Relaxed structures from a DFT study of As on Nb's site in Nb (Im-3m)

They can include metastable forms and reference structures, such as a clean host or a free molecule. Learned potentials proposed many of the starting structures, and made any amorphous part.

A periodic cell (AsNb215), relaxed in r2SCAN:
216
Lattice="-9.9131 9.9131 9.9131 9.9131 -9.9131 9.9131 9.9131 9.9131 -9.9131" pbc="T T T"
Nb 8.263 8.263 -8.263
Nb 6.595 6.595 -6.595
Nb 9.913 6.614 -6.614
Nb 6.614 9.913 -6.614
Nb 4.957 4.957 -4.957
Nb 8.261 4.958 -4.958
Nb 11.565 4.958 -4.958
Nb 4.958 8.261 -4.958
Nb 8.265 8.265 -4.976
Nb 4.958 11.565 -4.958
Nb 3.318 3.318 -3.318
Nb 6.609 3.301 -3.301
Nb 9.913 3.304 -3.304
Nb 13.217 3.301 -3.301
Nb 3.301 6.609 -3.301
Nb 6.612 6.612 -3.304
Nb 9.913 6.611 -3.31
Nb 3.304 9.913 -3.304
Nb 6.611 9.913 -3.31
Nb 3.301 13.217 -3.301
Nb 1.65 1.65 -1.65
Nb 8.257 1.653 -1.653
Nb 11.569 1.653 -1.653
Nb 4.955 4.955 -1.652
Nb 8.261 4.957 -1.652
Nb 11.565 4.957 -1.652
Nb 1.653 8.257 -1.653
Nb 4.957 8.261 -1.652
Nb 8.261 8.261 -1.656
Nb 1.653 11.569 -1.653
Nb 4.957 11.565 -1.652
Nb 4.938 1.648 -1.648
Nb 14.889 1.648 -1.648
Nb 1.648 4.938 -1.648
Nb 1.648 14.889 -1.648
As 0 0 0
Nb 3.282 0 0
Nb 6.61 0 0
Nb 9.913 0 0
Nb 13.216 0 0
Nb 16.544 0 0
Nb 0 3.282 0
Nb 3.299 3.299 0
Nb 6.603 3.302 0
Nb 9.913 3.305 0
Nb 13.223 3.302 0
Nb 0 6.61 0
Nb 3.302 6.603 0
Nb 6.61 6.61 0
Nb 9.913 6.609 0
Nb 0 9.913 0
Nb 3.305 9.913 0
Nb 6.609 9.913 0
Nb 0 13.216 0
Nb 3.302 13.223 0
Nb 0 16.544 0
Nb 4.938 -1.648 1.648
Nb 14.889 -1.648 1.648
Nb 4.938 1.648 1.648
Nb 14.889 1.648 1.648
Nb -1.648 4.938 1.648
Nb 1.648 4.938 1.648
Nb -1.648 14.889 1.648
Nb 1.648 14.889 1.648
Nb 1.65 -1.65 1.65
Nb 8.257 -1.653 1.653
Nb 11.569 -1.653 1.653
Nb -1.65 1.65 1.65
Nb 1.65 1.65 1.65
Nb 8.257 1.653 1.653
Nb 11.569 1.653 1.653
Nb 4.955 4.955 1.652
Nb 8.261 4.957 1.652
Nb 11.565 4.957 1.652
Nb -1.653 8.257 1.653
Nb 1.653 8.257 1.653
Nb 4.957 8.261 1.652
Nb 8.261 8.261 1.656
Nb -1.653 11.569 1.653
Nb 1.653 11.569 1.653
Nb 4.957 11.565 1.652
Nb 3.318 -3.318 3.318
Nb 6.609 -3.301 3.301
Nb 9.913 -3.304 3.304
Nb 13.217 -3.301 3.301
Nb 0 0 3.282
Nb 3.299 0 3.299
Nb 6.603 0 3.302
Nb 9.913 0 3.305
Nb 13.223 0 3.302
Nb -3.318 3.318 3.318
Nb 0 3.299 3.299
Nb 3.318 3.318 3.318
Nb 6.609 3.301 3.301
Nb 9.913 3.304 3.304
Nb 13.217 3.301 3.301
Nb -3.301 6.609 3.301
Nb 0 6.603 3.302
Nb 3.301 6.609 3.301
Nb 6.612 6.612 3.304
Nb 9.913 6.611 3.31
Nb -3.304 9.913 3.304
Nb 0 9.913 3.305
Nb 3.304 9.913 3.304
Nb 6.611 9.913 3.31
Nb -3.301 13.217 3.301
Nb 0 13.223 3.302
Nb 3.301 13.217 3.301
Nb 1.648 -1.648 4.938
Nb -1.648 1.648 4.938
Nb 1.648 1.648 4.938
Nb 4.957 -4.957 4.957
Nb 8.261 -4.958 4.958
Nb 11.565 -4.958 4.958
Nb 4.955 -1.652 4.955
Nb 8.261 -1.652 4.957
Nb 11.565 -1.652 4.957
Nb 4.955 1.652 4.955
Nb 8.261 1.652 4.957
Nb 11.565 1.652 4.957
Nb -4.957 4.957 4.957
Nb -1.652 4.955 4.955
Nb 1.652 4.955 4.955
Nb 4.957 4.957 4.957
Nb 8.261 4.958 4.958
Nb 11.565 4.958 4.958
Nb -4.958 8.261 4.958
Nb -1.652 8.261 4.957
Nb 1.652 8.261 4.957
Nb 4.958 8.261 4.958
Nb 8.265 8.265 4.976
Nb -4.958 11.565 4.958
Nb -1.652 11.565 4.957
Nb 1.652 11.565 4.957
Nb 4.958 11.565 4.958
Nb 6.595 -6.595 6.595
Nb 9.913 -6.614 6.614
Nb 3.301 -3.301 6.609
Nb 6.612 -3.304 6.612
Nb 9.913 -3.31 6.611
Nb 0 0 6.61
Nb 3.302 0 6.603
Nb 6.61 0 6.61
Nb 9.913 0 6.609
Nb -3.301 3.301 6.609
Nb 0 3.302 6.603
Nb 3.301 3.301 6.609
Nb 6.612 3.304 6.612
Nb 9.913 3.31 6.611
Nb -6.595 6.595 6.595
Nb -3.304 6.612 6.612
Nb 0 6.61 6.61
Nb 3.304 6.612 6.612
Nb 6.595 6.595 6.595
Nb 9.913 6.614 6.614
Nb -6.614 9.913 6.614
Nb -3.31 9.913 6.611
Nb 0 9.913 6.609
Nb 3.31 9.913 6.611
Nb 6.614 9.913 6.614
Nb 8.263 -8.263 8.263
Nb 4.958 -4.958 8.261
Nb 8.265 -4.976 8.265
Nb 1.653 -1.653 8.257
Nb 4.957 -1.652 8.261
Nb 8.261 -1.656 8.261
Nb -1.653 1.653 8.257
Nb 1.653 1.653 8.257
Nb 4.957 1.652 8.261
Nb 8.261 1.656 8.261
Nb -4.958 4.958 8.261
Nb -1.652 4.957 8.261
Nb 1.652 4.957 8.261
Nb 4.958 4.958 8.261
Nb 8.265 4.976 8.265
Nb -8.263 8.263 8.263
Nb -4.976 8.265 8.265
Nb -1.656 8.261 8.261
Nb 1.656 8.261 8.261
Nb 4.976 8.265 8.265
Nb 8.263 8.263 8.263
Nb 6.614 -6.614 9.913
Nb 3.304 -3.304 9.913
Nb 6.611 -3.31 9.913
Nb 0 0 9.913
Nb 3.305 0 9.913
Nb 6.609 0 9.913
Nb -3.304 3.304 9.913
Nb 0 3.305 9.913
Nb 3.304 3.304 9.913
Nb 6.611 3.31 9.913
Nb -6.614 6.614 9.913
Nb -3.31 6.611 9.913
Nb 0 6.609 9.913
Nb 3.31 6.611 9.913
Nb 6.614 6.614 9.913
Nb 4.958 -4.958 11.565
Nb 1.653 -1.653 11.569
Nb 4.957 -1.652 11.565
Nb -1.653 1.653 11.569
Nb 1.653 1.653 11.569
Nb 4.957 1.652 11.565
Nb -4.958 4.958 11.565
Nb -1.652 4.957 11.565
Nb 1.652 4.957 11.565
Nb 4.958 4.958 11.565
Nb 3.301 -3.301 13.217
Nb 0 0 13.216
Nb 3.302 0 13.223
Nb -3.301 3.301 13.217
Nb 0 3.302 13.223
Nb 3.301 3.301 13.217
Nb 1.648 -1.648 14.889
Nb -1.648 1.648 14.889
Nb 1.648 1.648 14.889
Nb 0 0 16.544
